Relaxed structures from a DFT study of gaseous MnI2; name: manganese diiodide

They can include metastable forms and fragments. An ion may have rearranged or come apart. Learned potentials proposed many of the starting structures.

The neutral form of MnI2 (2 I and 1 Mn atoms, sextet), relaxed in ωB97X-D3(BJ):
3
pbc="F F F"
Mn 0 0 0
I -2.11 0.516 1.251
I 2.109 -0.516 -1.251

The cation of MnI2 (2 I and 1 Mn atoms, charge +1, quintet), relaxed in ωB97X-D3(BJ):
3
pbc="F F F"
Mn -0.07 0.507 -1.152
I -0.53 1.151 1.229
I 0.6 -1.658 -0.076

The anion of MnI2 (2 I and 1 Mn atoms, charge -1, quintet), relaxed in ωB97X-D3(BJ):
3
pbc="F F F"
Mn -0.002 -0.001 -0.003
I -2.138 0.538 1.268
I 2.14 -0.538 -1.265
